Hexagonal TiNbSiC from first principles

TiNbSiC was modelled from TiNbGaC (P63mc; itself a constructed crystal) by replacing Ga by Si.

Method
The DFT code relaxed the cell in r2SCAN, with the DFT code's soft PAW datasets, plane waves to 500 eV, Gaussian smearing of 0.1 eV. A copy was also relaxed with the hybrid HSE06.

Computing times, on virtual CPUs of a shared AMD EPYC server
Method | k-points | One run
r2SCAN | 15×15×3 | 42 s on 1 CPU
r2SCAN+SOC | 15×15×3 | 2 min on 1 CPU
HSE06 | 12×12×3 | 39 s on 6 CPUs
PBEsol+DMFT (w2dynamics) | 16×16×4 | not given
One run is the wall time to compute the 8-atom cell from scratch, at fixed geometry with those k-points, plus any analysis of its bands, orbitals and charges, which differs between methods. DMFT's k-points and times are for primitive cells, which can have fewer atoms, and one run covers its bands and all the iterations of its loop.

The formation energy's elemental references include diamond-cubic C. The resistivity is only the part that phonons cause in a perfect, ordered crystal, by the Boltzmann equation with harmonic phonons and no thermal expansion. In tests, half of 74 compounds measured 1.1 to 2 times r2SCAN's value, or 1.2 to 2.1 times PBEsol's, in part from their defects. A quarter measured more, carbides often several times as much, and a few about a third less than was computed. The mean over directions is the inverse of the mean conductivity, and is near a polycrystal's value. HSE06 tends to make a metal's bands too wide and its moments too large, so a GGA is often nearer to measurement.

Structure
{"space_group": "P63mc (No. 186)", "abc_angstrom": [3.09, 3.09, 12.889], "angles": [90, 90, 120], "sites": [["C", "2a", 0, 0, 0.4172], ["Ti", "2b", 0.3333, 0.6667, 0.0068], ["Si", "2b", 0.6667, 0.3333, 0.16], ["Nb", "2b", 0.3333, 0.6667, 0.3179]]}

Properties
Method | Formation energy (eV/atom) | Volume per atom (Å³) | Resistivity from phonons at 300 K (mean over directions), in μΩ cm
r2SCAN | −0.768 | 13.32 | 19.1
HSE06 | −0.804 | 13.09 | n/a

It has no band gap in r2SCAN, and the states at the Fermi level are mainly Nb d and Ti d. It has none in HSE06 either. Dynamical mean-field theory (PBEsol+DMFT in w2dynamics; U = 3 eV and J = 0.48 eV on Nb d; U = 3.7 eV and J = 0.57 eV on Ti d) describes the paramagnet at 600 K. Such results depend on U and J. The paramagnet is a Fermi liquid. It has a mass enhancement of 1.1 and no large unscreened d moment.

Stability
At 0 K, r2SCAN finds no imaginary vibration in a supercell of 400 atoms, though the machine-learned potential PET-MAD-S 1.6 finds it unstable, with imaginary vibration in a supercell of 32 atoms (down to 88i cm⁻¹).